Relaxed structures from a DFT study of SiHI adsorbed on Cu(111)

They can include metastable forms and reference structures, such as a clean host or a free molecule. Learned potentials proposed many of the starting structures, and made any amorphous part.

A slab (Cu64HISi), relaxed in rev-vdW-DF2 with the first 32 atoms held:
67
Lattice="10.2041 0 0 -5.102 8.837 0 0 0 22.5" pbc="T T F"
Cu 1.276 0.736 6
Cu 3.826 0.736 6
Cu 6.378 0.736 6
Cu 8.929 0.736 6
Cu 0 2.946 6
Cu 2.551 2.946 6
Cu 5.102 2.946 6
Cu 7.653 2.946 6
Cu -1.276 5.155 6
Cu 1.275 5.155 6
Cu 3.826 5.155 6
Cu 6.378 5.155 6
Cu -2.551 7.364 6
Cu 0 7.364 6
Cu 2.551 7.364 6
Cu 5.102 7.364 6
Cu 0 0 8.083
Cu 2.551 0 8.083
Cu 5.102 0 8.083
Cu 7.653 0 8.083
Cu -1.276 2.209 8.083
Cu 1.275 2.209 8.083
Cu 3.826 2.209 8.083
Cu 6.378 2.209 8.083
Cu -2.551 4.418 8.083
Cu 0 4.418 8.083
Cu 2.551 4.418 8.083
Cu 5.102 4.418 8.083
Cu -3.827 6.628 8.083
Cu -1.276 6.628 8.083
Cu 1.276 6.628 8.083
Cu 3.826 6.628 8.083
Cu 5.074 1.492 10.145
Cu 3.792 3.706 10.134
Cu 6.348 3.696 10.149
Cu -2.577 5.906 10.143
Cu -0.032 5.916 10.144
Cu 2.518 5.911 10.142
Cu 5.073 5.91 10.14
Cu 1.247 8.118 10.138
Cu -0.032 1.497 10.162
Cu 2.51 1.49 10.158
Cu 7.629 1.489 10.171
Cu -1.316 3.691 10.178
Cu 1.23 3.697 10.158
Cu -3.86 8.127 10.155
Cu -1.307 8.115 10.151
Cu 3.798 8.132 10.158
Cu 1.265 0.743 12.231
Cu 6.308 0.735 12.203
Cu 8.877 0.725 12.243
Cu 3.793 0.755 12.211
Cu 7.526 2.941 12.245
Cu 2.522 2.986 12.188
Cu 5.021 2.967 12.193
Cu -1.301 5.219 12.227
Cu 1.255 5.202 12.204
Cu 3.788 5.182 12.205
Cu 6.33 5.199 12.207
Cu -2.58 7.383 12.21
Cu -0.035 7.4 12.208
Cu 2.502 7.383 12.205
Cu 5.061 7.368 12.196
Cu -0.038 3.006 12.254
H 7.46 2.918 13.969
Si -1.481 3.922 14.137
I 0.065 1.447 14.571

A slab (Cu64HISi), relaxed in rev-vdW-DF2 with the first 32 atoms held:
67
Lattice="10.2041 0 0 -5.102 8.837 0 0 0 22.5" pbc="T T F"
Cu 1.276 0.736 6
Cu 3.826 0.736 6
Cu 6.378 0.736 6
Cu 8.929 0.736 6
Cu 0 2.946 6
Cu 2.551 2.946 6
Cu 5.102 2.946 6
Cu 7.653 2.946 6
Cu -1.276 5.155 6
Cu 1.275 5.155 6
Cu 3.826 5.155 6
Cu 6.378 5.155 6
Cu -2.551 7.364 6
Cu 0 7.364 6
Cu 2.551 7.364 6
Cu 5.102 7.364 6
Cu 0 0 8.083
Cu 2.551 0 8.083
Cu 5.102 0 8.083
Cu 7.653 0 8.083
Cu -1.276 2.209 8.083
Cu 1.275 2.209 8.083
Cu 3.826 2.209 8.083
Cu 6.378 2.209 8.083
Cu -2.551 4.418 8.083
Cu 0 4.418 8.083
Cu 2.551 4.418 8.083
Cu 5.102 4.418 8.083
Cu -3.827 6.628 8.083
Cu -1.276 6.628 8.083
Cu 1.276 6.628 8.083
Cu 3.826 6.628 8.083
Cu 1.244 3.701 10.125
Cu -2.58 5.908 10.146
Cu 2.519 5.908 10.126
Cu -3.855 8.117 10.141
Cu -1.305 8.117 10.146
Cu -0.029 1.493 10.155
Cu 2.516 1.497 10.154
Cu 5.067 1.505 10.17
Cu 7.622 1.491 10.154
Cu -1.302 3.7 10.152
Cu 3.795 3.7 10.183
Cu 6.331 3.696 10.171
Cu -0.02 5.903 10.155
Cu 5.064 5.91 10.153
Cu 1.247 8.114 10.152
Cu 3.795 8.115 10.155
Cu 1.222 0.737 12.214
Cu 3.78 0.738 12.2
Cu 6.348 0.744 12.203
Cu 8.887 0.76 12.216
Cu 2.439 2.915 12.22
Cu -0.053 2.961 12.233
Cu 7.631 2.968 12.204
Cu -1.312 5.181 12.215
Cu 1.231 5.178 12.219
Cu 6.353 5.195 12.199
Cu 3.803 5.268 12.22
Cu -2.587 7.385 12.215
Cu -0.041 7.382 12.214
Cu 2.512 7.401 12.232
Cu 5.076 7.411 12.215
Cu 5.081 2.957 12.286
Si 2.63 4.383 14
I 4.732 3.091 14.986
H 2.033 4.737 15.331

A slab (Cu64HISi), relaxed in rev-vdW-DF2 with the first 32 atoms held:
67
Lattice="10.2041 0 0 -5.102 8.837 0 0 0 22.5" pbc="T T F"
Cu 1.276 0.736 6
Cu 3.826 0.736 6
Cu 6.378 0.736 6
Cu 8.929 0.736 6
Cu 0 2.946 6
Cu 2.551 2.946 6
Cu 5.102 2.946 6
Cu 7.653 2.946 6
Cu -1.276 5.155 6
Cu 1.275 5.155 6
Cu 3.826 5.155 6
Cu 6.378 5.155 6
Cu -2.551 7.364 6
Cu 0 7.364 6
Cu 2.551 7.364 6
Cu 5.102 7.364 6
Cu 0 0 8.083
Cu 2.551 0 8.083
Cu 5.102 0 8.083
Cu 7.653 0 8.083
Cu -1.276 2.209 8.083
Cu 1.275 2.209 8.083
Cu 3.826 2.209 8.083
Cu 6.378 2.209 8.083
Cu -2.551 4.418 8.083
Cu 0 4.418 8.083
Cu 2.551 4.418 8.083
Cu 5.102 4.418 8.083
Cu -3.827 6.628 8.083
Cu -1.276 6.628 8.083
Cu 1.276 6.628 8.083
Cu 3.826 6.628 8.083
Cu 2.521 1.485 10.141
Cu 5.065 1.495 10.15
Cu 7.615 1.492 10.15
Cu -1.311 3.706 10.15
Cu 1.237 3.698 10.14
Cu -2.589 5.913 10.15
Cu -3.852 8.12 10.141
Cu 3.793 8.126 10.14
Cu -0.03 1.49 10.153
Cu 3.794 3.699 10.153
Cu 6.345 3.701 10.151
Cu -0.037 5.925 10.17
Cu 2.519 5.91 10.151
Cu 5.071 5.911 10.153
Cu -1.298 8.114 10.165
Cu 1.228 8.116 10.17
Cu 1.222 0.767 12.221
Cu 3.783 0.841 12.221
Cu 6.337 0.783 12.211
Cu 8.883 0.765 12.21
Cu -0.047 2.971 12.21
Cu 2.501 2.984 12.207
Cu 5.062 2.99 12.214
Cu 7.609 2.971 12.212
Cu 1.254 5.149 12.199
Cu -1.336 5.167 12.211
Cu 3.789 5.177 12.22
Cu 6.319 5.167 12.214
Cu -2.663 7.35 12.221
Cu 2.545 7.386 12.199
Cu 5.044 7.388 12.207
Cu 0.039 7.342 12.29
Si -1.418 8.185 13.945
H -0.025 7.378 14.03
I -1.866 8.449 16.354
